Relaxed crystal structures

RbBaZnIO6 (F-43m), relaxed in r2SCAN:
{"group": "F-43m", "cell": {"a": 8.113}, "sites": [["Rb", "4c", 0.25, 0.25, 0.25], ["Ba", "4d", 0.75, 0.75, 0.75], ["Zn", "4a", 0, 0, 0], ["I", "4b", 0.5, 0.5, 0.5], ["O", "24f", 0.2659, 0, 0]]}

ZnHfTeO6 (P312), relaxed in r2SCAN:
{"group": "P312", "cell": {"a": 5.254, "c": 4.475}, "sites": [["Zn", "1a", 0, 0, 0], ["Hf", "1d", "1/3", "2/3", 0.5], ["Te", "1f", "2/3", "1/3", 0.5], ["O", "6l", 0.3609, 0.0208, 0.2646]]}

ZnTiTeO6 (P321), relaxed in r2SCAN:
{"group": "P321", "cell": {"a": 8.562, "c": 4.591}, "sites": [["Zn", "3e", 0.2907, 0, 0], ["Ti", "3f", 0.6364, 0, 0.5], ["Te", "1b", 0, 0, 0.5], ["Te", "2d", "1/3", "2/3", 0.0012], ["O", "6g", 0.0913, 0.8729, 0.7201], ["O", "6g", 0.1204, 0.5585, 0.7549], ["O", "6g", 0.2172, 0.7652, 0.2302]]}

Ra2ZnTeO6 (Fm-3m), relaxed in r2SCAN:
{"group": "Fm-3m", "cell": {"a": 8.279}, "sites": [["Ra", "8c", 0.25, 0.25, 0.25], ["Zn", "4a", 0, 0, 0], ["Te", "4b", 0.5, 0.5, 0.5], ["O", "24e", 0.2638, 0, 0]]}

Ra2ZnTeO6 (Fm-3m), relaxed in HSEsol:
{"group": "Fm-3m", "cell": {"a": 8.181}, "sites": [["Ra", "8c", 0.25, 0.25, 0.25], ["Zn", "4a", 0, 0, 0], ["Te", "4b", 0.5, 0.5, 0.5], ["O", "24e", 0.2641, 0, 0]]}

Ba2Zn7(AsO4)6 (P-3), relaxed in r2SCAN:
{"group": "P-3", "cell": {"a": 9.02, "c": 8.085}, "sites": [["Zn", "1a", 0, 0, 0], ["Ba", "2d", "1/3", "2/3", 0.0181], ["Zn", "6g", 0.3264, 0.3123, 0.3328], ["As", "6g", 0.3305, 0.0136, 0.2553], ["O", "6g", 0.2448, 0.1149, 0.1466], ["O", "6g", 0.2155, 0.8014, 0.2358], ["O", "6g", 0.5341, 0.0722, 0.2004], ["O", "6g", 0.343, 0.0973, 0.4465]]}

ZnPtTeO6 (P312), relaxed in r2SCAN:
{"group": "P312", "cell": {"a": 5.135, "c": 4.452}, "sites": [["Zn", "1a", 0, 0, 0], ["Pt", "1d", "1/3", "2/3", 0.5], ["Te", "1f", "2/3", "1/3", 0.5], ["O", "6l", 0.3538, 0.0088, 0.2636]]}

ZnSnTeO6 (P312), relaxed in r2SCAN:
{"group": "P312", "cell": {"a": 5.204, "c": 4.489}, "sites": [["Zn", "1a", 0, 0, 0], ["Sn", "1d", "1/3", "2/3", 0.5], ["Te", "1f", "2/3", "1/3", 0.5], ["O", "6l", 0.3594, 0.0178, 0.2632]]}

Ra2ZnTeO6 (R-3m), relaxed in r2SCAN:
{"group": "R-3m", "cell": {"a": 5.936, "c": 29.022}, "sites": [["Ra", "6c", 0, 0, 0.1273], ["Ra", "6c", 0, 0, 0.2823], ["Zn", "6c", 0, 0, 0.4036], ["Te", "3a", 0, 0, 0], ["Te", "3b", 0, 0, 0.5], ["O", "18h", 0.1498, 0.8502, 0.4596], ["O", "18h", 0.1787, 0.8213, 0.628]]}

Ra2ZnTeO6 (P-3m1), relaxed in r2SCAN:
{"group": "P-3m1", "cell": {"a": 5.908, "c": 14.444}, "sites": [["Ra", "2c", 0, 0, 0.2519], ["Ra", "2d", "1/3", "2/3", 0.1019], ["Ra", "2d", "1/3", "2/3", 0.4118], ["Zn", "1b", 0, 0, 0.5], ["Zn", "2d", "1/3", "2/3", 0.8551], ["Te", "1a", 0, 0, 0], ["Te", "2d", "1/3", "2/3", 0.6607], ["O", "6i", 0.4825, 0.5175, 0.744], ["O", "6i", 0.1555, 0.8445, 0.9226], ["O", "6i", 0.1757, 0.8243, 0.585]]}

Ra2ZnTeO6 (P63mc), relaxed in r2SCAN:
{"group": "P6_3mc", "cell": {"a": 5.923, "c": 9.766}, "sites": [["Ra", "2a", 0, 0, 0], ["Ra", "2b", "1/3", "2/3", 0.2672], ["Zn", "2b", "1/3", "2/3", 0.9187], ["Te", "2b", "1/3", "2/3", 0.6367], ["O", "6c", 0.1835, 0.8165, 0.7565], ["O", "6c", 0.4889, 0.5111, 0.5214]]}
